Relaxed point defects in IrCo2Pd5Pt2 (P4/mmm)

Each is one defect in a periodic cell, named by the atoms that it adds and removes. Nearby atoms may have rearranged, and its site needn't be the most stable one. Unless it was free, the lattice is the bulk crystal's, which may come from another functional.

One interstitial H atom (Co10HIr5Pd25Pt10, net moment 37.6 μB), relaxed in r2SCAN with the lattice free:
51
Lattice="5.4659 -2.733 0 2.733 5.4659 0 0 0 19.1705" pbc="T T T"
Ir 5.458 -2.722 0.009
Ir 2.725 0.01 0.009
Ir 5.458 0.01 0.009
Ir 2.725 2.743 0.009
Ir 5.458 2.743 0.009
Co 4.091 -1.356 1.755
Co 1.358 1.377 1.755
Co 4.091 1.377 1.755
Co 6.824 1.377 1.755
Co 4.091 4.11 1.755
Pd 5.458 -2.723 3.527
Pd 2.725 0.01 3.529
Pd 5.458 0.011 3.527
Pd 2.724 2.743 3.527
Pd 5.458 2.743 3.527
Pt 4.092 -1.356 5.577
Pt 1.357 1.377 5.577
Pt 4.091 1.378 5.577
Pt 6.824 1.377 5.576
Pt 4.091 4.109 5.577
Pd 5.45 -2.721 7.58
Pd 2.725 0.01 7.57
Pd 5.465 0.009 7.58
Pd 5.456 2.736 7.58
Pd 2.726 2.751 7.58
Pd 4.102 -1.378 9.59
Pd 1.347 1.399 9.59
Pd 4.113 1.388 9.59
Pd 6.824 1.377 9.593
Pd 4.07 4.099 9.59
H 2.725 0.01 9.687
Pd 5.449 -2.72 11.606
Pd 2.725 0.01 11.618
Pd 5.467 0.008 11.606
Pd 5.456 2.734 11.606
Pd 2.727 2.753 11.606
Pt 4.092 -1.356 13.611
Pt 1.357 1.377 13.611
Pt 4.092 1.378 13.611
Pt 6.824 1.377 13.611
Pt 4.091 4.109 13.611
Pd 5.458 -2.723 15.661
Pd 2.725 0.01 15.659
Pd 5.457 0.011 15.661
Pd 2.724 2.743 15.661
Pd 5.458 2.744 15.661
Co 4.091 -1.356 17.433
Co 1.358 1.377 17.433
Co 4.091 1.377 17.433
Co 6.824 1.377 17.433
Co 4.091 4.11 17.433
